Relaxed surfaces of CaY3Rb3Te7 (R3m)

Miller indices refer to the conventional cell with roughly a = 4.5 Å, c = 86.5 Å. A slab's termination, or an adsorbate's site, needn't be the most stable one. Unless it was free, the lattice is the bulk crystal's, which may come from another functional.

A (0 1 -1 14) slab (4 Ca, 12 Rb, 28 Te and 12 Y atoms), relaxed in r2SCAN+rVV10 with the first 28 atoms held:
56
Lattice="4.5041 0 0 0 34.2122 0 0 0 26.4279" pbc="T T F"
Te 2.252 2.661 11.253
Te 2.252 12.552 11.326
Te 2.252 22.444 11.399
Y 0 0.547 11.46
Rb 0 5.522 11.515
Y 0 10.44 11.534
Rb 0 15.414 11.589
Y 0 20.332 11.608
Ca 0 30.055 11.576
Te 2.252 32.605 11.642
Te 2.252 8.293 11.721
Rb 0 25.307 11.663
Te 2.252 18.185 11.794
Te 2.252 28.084 11.872
Te 0 0.585 14.555
Te 0 10.477 14.629
Te 0 20.369 14.702
Rb 2.252 3.447 14.818
Y 2.252 8.365 14.837
Y 2.252 32.684 14.763
Rb 2.252 13.339 14.892
Y 2.252 18.256 14.911
Ca 2.252 27.98 14.878
Te 0 30.53 14.945
Te 0 6.218 15.024
Rb 2.252 23.231 14.966
Te 0 16.11 15.097
Te 0 26.009 15.175
Te 0 4.63 7.844
Te 0 14.549 7.917
Rb 2.252 7.639 8.005
Te 0 24.463 7.981
Rb 2.252 17.517 8.088
Rb 2.252 27.372 8.19
Te 0 0.469 8.316
Y 2.252 2.7 8.315
Te 0 10.412 8.389
Y 2.252 12.596 8.386
Te 0 20.323 8.449
Te 0 30.29 8.433
Y 2.252 22.49 8.466
Ca 2.252 32.241 8.477
Y 0 30.504 17.886
Te 2.252 32.686 17.862
Y 0 6.193 17.964
Te 2.252 8.329 17.975
Y 0 16.07 18.034
Te 2.252 18.19 18.05
Ca 0 25.739 18.195
Te 2.252 28.529 18.268
Rb 0 1.339 18.386
Te 2.252 4.19 18.428
Rb 0 11.24 18.424
Te 2.252 14.057 18.508
Rb 0 21.098 18.54
Te 2.252 23.836 18.677

A (11-20) slab (5 Ca, 15 Rb, 35 Te and 15 Y atoms), relaxed in r2SCAN+rVV10 with the first 14 atoms held:
70
Lattice="7.8013 0 0 2.6004 28.9676 0 0 0 24.9082" pbc="T T F"
Te 5.201 2.187 12.454
Y 2.6 3.915 12.454
Te 7.801 5.593 12.454
Rb 5.201 8.156 12.454
Te 2.6 10.612 12.454
Y 7.801 12.33 12.454
Te 5.201 14.008 12.454
Rb 2.6 16.571 12.454
Te 7.801 19.026 12.454
Y 5.201 20.745 12.454
Te 2.6 22.422 12.454
Rb 7.801 24.986 12.454
Te 5.201 27.449 12.454
Ca 2.6 28.961 12.454
Te 5.023 27.775 7.524
Rb 5.204 8.218 7.596
Rb 2.598 16.657 7.611
Rb 7.717 25.023 7.608
Te 2.418 10.73 7.836
Te 5.382 13.864 7.843
Te 7.608 19.16 7.837
Te 2.773 22.289 7.833
Te 8.062 5.373 7.856
Te 5.16 2.231 8.004
Ca 7.683 0.152 8.128
Y 2.659 3.776 8.385
Y 7.814 12.33 8.406
Y 5.201 20.752 8.409
Rb 3.915 25.069 9.968
Ca 6.392 28.915 10.011
Y 6.537 3.942 10.13
Rb 1.316 8.124 10.071
Y 3.91 12.327 10.077
Rb 6.503 16.56 10.086
Y 9.102 20.759 10.082
Te 9.01 27.375 10.126
Te 3.967 5.661 10.239
Te 6.443 10.513 10.269
Te 1.378 14.115 10.282
Te 3.829 18.938 10.271
Te 6.56 22.541 10.284
Te 1.259 2.087 10.356
Te 1.259 2.087 14.552
Te 6.443 10.513 14.639
Te 1.378 14.115 14.626
Te 3.829 18.938 14.637
Te 6.56 22.541 14.624
Te 3.967 5.661 14.669
Y 6.537 3.942 14.778
Rb 1.316 8.124 14.837
Y 3.91 12.327 14.831
Rb 6.503 16.56 14.823
Y 9.102 20.759 14.826
Te 9.01 27.375 14.782
Rb 3.915 25.069 14.941
Ca 6.392 28.915 14.897
Y 2.659 3.776 16.523
Y 7.814 12.33 16.502
Y 5.201 20.752 16.499
Ca 7.683 0.152 16.78
Te 5.16 2.231 16.905
Te 8.062 5.373 17.052
Te 2.418 10.73 17.072
Te 5.382 13.864 17.065
Te 7.608 19.16 17.072
Te 2.773 22.289 17.075
Rb 5.204 8.218 17.312
Rb 2.598 16.657 17.297
Rb 7.717 25.023 17.3
Te 5.023 27.775 17.385

A (0 1 -1 14) slab (8 Ca, 24 Rb, 56 Te and 24 Y atoms), relaxed in r2SCAN+rVV10 with the first 28 atoms held:
112
Lattice="9.0082 0 0 0 34.2122 0 0 0 29.1108" pbc="T T F"
Te 0 18.194 13.936
Te 4.504 18.194 13.936
Te 0 28.086 14.009
Te 4.504 28.086 14.009
Te 0 3.765 14.082
Te 4.504 3.765 14.082
Y 2.252 16.081 14.143
Y 6.756 16.081 14.143
Rb 2.252 21.056 14.198
Rb 6.756 21.056 14.198
Y 2.252 25.974 14.217
Y 6.756 25.974 14.217
Y 2.252 1.653 14.291
Y 6.756 1.653 14.291
Rb 2.252 6.628 14.346
Rb 6.756 6.628 14.346
Ca 2.252 11.377 14.258
Ca 6.756 11.377 14.258
Te 0 13.926 14.325
Te 4.504 13.926 14.325
Rb 2.252 30.948 14.272
Rb 6.756 30.948 14.272
Te 0 23.827 14.404
Te 4.504 23.827 14.404
Te 0 33.719 14.477
Te 4.504 33.719 14.477
Te 0 9.406 14.555
Te 4.504 9.406 14.555
Te 0 11.64 9.105
Te 2.257 20.204 10.538
Te 6.752 20.204 10.538
Te 2.252 30.093 10.614
Te 6.756 30.093 10.614
Te 2.25 5.712 10.673
Te 6.758 5.712 10.673
Rb 4.504 8.614 10.714
Rb 0 23.123 10.659
Rb 4.504 23.125 10.658
Rb 0 32.988 10.704
Rb 4.504 32.989 10.701
Rb 0 8.661 10.936
Te 2.234 16.046 10.967
Te 6.774 16.046 10.967
Y 4.504 18.249 11.012
Y 0 18.261 11.009
Y 0 3.766 11.136
Y 4.504 3.766 11.142
Te 2.502 11.584 11.081
Te 6.506 11.584 11.081
Ca 4.504 13.83 11.145
Te 2.252 25.955 11.075
Te 6.756 25.955 11.075
Y 0 28.118 11.072
Y 4.504 28.118 11.072
Te 2.251 1.586 11.177
Te 6.757 1.586 11.177
Ca 0 13.655 11.2
Te 2.247 16.189 17.262
Te 6.761 16.189 17.262
Te 2.252 26.068 17.344
Te 6.756 26.068 17.344
Te 2.256 1.756 17.447
Te 6.753 1.756 17.447
Te 2.252 11.851 17.43
Te 6.756 11.851 17.43
Y 0 14.097 17.433
Y 4.504 14.105 17.432
Rb 0 4.568 17.518
Rb 0 18.96 17.518
Rb 4.504 18.957 17.518
Y 0 23.961 17.508
Y 4.504 23.961 17.509
Ca 0 9.397 17.606
Ca 4.504 9.387 17.566
Te 2.252 21.8 17.575
Te 6.756 21.8 17.575
Rb 0 28.844 17.593
Rb 4.504 28.848 17.592
Y 0 33.863 17.57
Y 4.504 33.85 17.56
Te 2.247 31.695 17.662
Te 6.761 31.695 17.662
Rb 4.504 4.604 17.769
Te 2.222 7.281 17.92
Te 6.786 7.281 17.92
Y 2.204 12.002 20.364
Y 6.804 12.002 20.364
Y 2.251 21.752 20.532
Y 6.757 21.752 20.532
Te 4.504 14.043 20.554
Te 0 14.072 20.572
Te 0 23.901 20.632
Te 4.504 23.9 20.632
Y 2.242 31.619 20.615
Y 6.766 31.619 20.615
Te 4.504 33.749 20.719
Te 0 33.81 20.731
Ca 2.534 7.685 20.818
Ca 6.474 7.685 20.818
Te 0 9.798 20.948
Te 4.504 10.02 20.916
Rb 2.264 16.917 20.953
Rb 6.745 16.917 20.953
Rb 2.396 2.337 21.072
Rb 6.612 2.337 21.072
Te 0 19.782 21.078
Te 4.504 19.787 21.081
Rb 2.255 26.746 21.066
Rb 6.753 26.746 21.066
Te 0 29.658 21.164
Te 4.504 29.664 21.155
Te 4.504 5.415 21.551

A (0 1 -1 14) slab (8 Ca, 24 Rb, 56 Te and 24 Y atoms), relaxed in r2SCAN+rVV10 with the first 28 atoms held:
112
Lattice="9.0082 0 0 0 34.2122 0 0 0 29.1108" pbc="T T F"
Te 0 18.194 13.936
Te 4.504 18.194 13.936
Te 0 28.086 14.009
Te 4.504 28.086 14.009
Te 0 3.765 14.082
Te 4.504 3.765 14.082
Y 2.252 16.081 14.143
Y 6.756 16.081 14.143
Rb 2.252 21.056 14.198
Rb 6.756 21.056 14.198
Y 2.252 25.974 14.217
Y 6.756 25.974 14.217
Y 2.252 1.653 14.291
Y 6.756 1.653 14.291
Rb 2.252 6.628 14.346
Rb 6.756 6.628 14.346
Ca 2.252 11.377 14.258
Ca 6.756 11.377 14.258
Te 0 13.926 14.325
Te 4.504 13.926 14.325
Rb 2.252 30.948 14.272
Rb 6.756 30.948 14.272
Te 0 23.827 14.404
Te 4.504 23.827 14.404
Te 0 33.719 14.477
Te 4.504 33.719 14.477
Te 0 9.406 14.555
Te 4.504 9.406 14.555
Te 0 12.241 8.084
Rb 0 9.019 10.153
Te 2.248 20.184 10.555
Te 6.761 20.184 10.555
Rb 0 23.113 10.639
Rb 4.504 23.111 10.64
Te 2.252 30.094 10.621
Te 6.756 30.094 10.621
Te 2.246 5.762 10.67
Te 6.762 5.762 10.67
Rb 0 33.023 10.698
Rb 4.504 33.023 10.695
Rb 4.504 8.758 10.801
Ca 0 13.496 10.758
Te 2.262 16.022 11.018
Te 6.746 16.022 11.018
Y 0 18.211 10.992
Y 4.504 18.221 10.996
Y 0 3.823 11.13
Y 4.504 3.824 11.133
Ca 4.504 13.593 11.091
Te 2.252 25.95 11.084
Te 6.756 25.95 11.084
Y 0 28.12 11.07
Y 4.504 28.121 11.07
Te 2.252 1.617 11.187
Te 6.757 1.617 11.187
Te 2.327 11.583 11.238
Te 6.681 11.583 11.238
Te 2.252 16.174 17.282
Te 6.756 16.174 17.282
Y 0 14.092 17.398
Y 4.504 14.092 17.422
Te 2.252 26.061 17.351
Te 6.756 26.061 17.351
Te 2.255 1.741 17.46
Te 6.753 1.741 17.46
Rb 0 4.552 17.505
Ca 4.504 9.342 17.543
Te 2.255 11.851 17.467
Te 6.754 11.851 17.467
Rb 0 18.96 17.519
Rb 4.504 18.96 17.52
Y 0 23.961 17.505
Y 4.504 23.96 17.506
Ca 0 9.356 17.566
Te 2.252 21.795 17.579
Te 6.756 21.795 17.579
Rb 0 28.841 17.591
Rb 4.504 28.845 17.59
Y 4.504 33.842 17.556
Y 0 33.854 17.566
Rb 4.504 4.581 17.75
Te 2.247 31.684 17.665
Te 6.761 31.684 17.665
Te 2.224 7.261 17.954
Te 6.784 7.261 17.954
Y 2.202 11.974 20.394
Y 6.806 11.974 20.394
Y 2.251 21.745 20.534
Y 6.757 21.745 20.534
Te 4.504 14.019 20.554
Te 0 14.053 20.563
Te 0 23.889 20.634
Te 4.504 23.888 20.633
Y 2.242 31.607 20.616
Y 6.766 31.607 20.616
Te 4.504 33.732 20.724
Te 0 33.792 20.736
Ca 2.538 7.65 20.846
Ca 6.47 7.65 20.846
Te 4.504 10.002 20.946
Te 0 9.785 20.964
Rb 2.264 16.912 20.99
Rb 6.744 16.912 20.99
Rb 2.392 2.314 21.074
Rb 6.616 2.314 21.074
Te 0 19.768 21.081
Te 4.504 19.774 21.084
Rb 2.255 26.743 21.071
Rb 6.753 26.743 21.071
Te 0 29.642 21.166
Te 4.504 29.648 21.157
Te 4.504 5.389 21.577

A (0 1 -1 11) slab (6 Ca, 18 Rb, 42 Te and 18 Y atoms), relaxed in r2SCAN+rVV10 with the first 34 atoms held:
84
Lattice="9.0082 0 0 2.252 32.3061 0 0 0 26.3927" pbc="T T F"
Rb 2.252 0.468 11.448
Rb 6.756 0.468 11.448
Te 4.504 3.245 11.369
Te 9.008 3.245 11.369
Te 2.252 29.9 11.479
Te 6.756 29.9 11.479
Y 4.504 27.82 11.902
Y 9.008 27.82 11.902
Te 2.252 25.704 12.307
Te 6.756 25.704 12.307
Te 2.252 20.053 12.417
Te 6.756 20.053 12.417
Rb 4.504 22.926 12.386
Rb 9.008 22.926 12.386
Y 4.504 17.972 12.84
Y 9.008 17.972 12.84
Te 2.252 15.847 13.241
Te 6.756 15.847 13.241
Ca 4.504 13.304 13.435
Ca 9.008 13.304 13.435
Te 2.252 11.374 13.932
Te 6.756 11.374 13.932
Te 2.252 5.715 14.038
Te 6.756 5.715 14.038
Rb 4.504 8.589 14.007
Rb 9.008 8.589 14.007
Y 4.504 3.635 14.461
Y 9.008 3.635 14.461
Te 2.252 1.518 14.866
Te 6.756 1.518 14.866
Rb 2.252 31.047 14.945
Rb 6.756 31.047 14.945
Te 4.504 28.173 14.976
Te 9.008 28.173 14.976
Rb 4.502 1.856 7.819
Te 4.516 31.396 7.855
Te 8.997 31.401 7.862
Y 6.757 29.539 8.55
Y 2.251 29.578 8.548
Rb 2.252 24.601 8.647
Rb 6.757 24.61 8.65
Te 4.505 21.627 8.813
Te 9.008 21.626 8.812
Te 4.493 27.365 8.83
Te 9.019 27.365 8.821
Y 2.252 19.766 9.495
Y 6.756 19.765 9.496
Te 4.504 17.545 9.727
Te 9.008 17.545 9.727
Ca 2.251 15.14 10.12
Ca 6.758 15.14 10.12
Te 4.504 7.274 10.348
Te 4.504 13.2 10.27
Te 9.008 13.196 10.271
Te 9.008 7.33 10.392
Rb 2.26 10.269 10.38
Rb 6.748 10.269 10.38
Y 2.226 5.431 11.139
Y 6.782 5.431 11.14
Y 2.232 26.031 15.205
Y 6.776 26.031 15.206
Te 4.504 18.312 15.92
Te 9.008 18.314 15.92
Te 9.008 24.082 15.926
Te 4.504 24.118 15.952
Y 2.251 16.146 16.173
Y 6.757 16.146 16.173
Rb 2.259 21.259 16.153
Rb 6.749 21.259 16.153
Te 4.504 14.219 16.735
Te 9.008 14.218 16.735
Ca 2.252 11.431 16.972
Ca 6.756 11.43 16.972
Te 4.512 3.999 17.53
Te 9 3.999 17.54
Te 4.503 9.61 17.635
Te 9.009 9.611 17.637
Y 6.757 1.843 17.796
Y 2.251 1.867 17.795
Rb 2.251 6.876 17.818
Rb 6.757 6.88 17.823
Te 2.252 32.269 18.472
Te 6.756 32.274 18.479
Rb 4.506 29.667 18.782

A (0001) slab (2 Ca, 6 Rb, 14 Te and 6 Y atoms), relaxed in r2SCAN+rVV10 with the first 20 atoms held:
28
Lattice="4.5041 0 0 0 7.8013 0 0 0 44.8676" pbc="T T F"
Te 0 0 13.801
Te 2.252 3.901 13.801
Rb 2.252 1.3 16.365
Rb 0 5.201 16.365
Te 0 2.6 18.82
Te 2.252 6.501 18.82
Y 0 0 20.538
Y 2.252 3.901 20.538
Te 2.252 1.3 22.216
Te 0 5.201 22.216
Rb 0 2.6 24.78
Rb 2.252 6.501 24.78
Te 0 0 27.243
Te 2.252 3.901 27.243
Ca 2.252 1.3 28.754
Ca 0 5.201 28.754
Te 0 2.6 30.948
Te 2.252 6.501 30.948
Y 0 0 32.676
Y 2.252 3.901 32.676
Rb 0 7.799 8.261
Te 2.252 1.341 10.412
Te 0 5.16 10.39
Y 0 2.62 12.127
Y 2.252 6.48 12.092
Te 2.252 1.271 34.371
Te 0 5.23 34.356
Rb 0 2.627 36.572
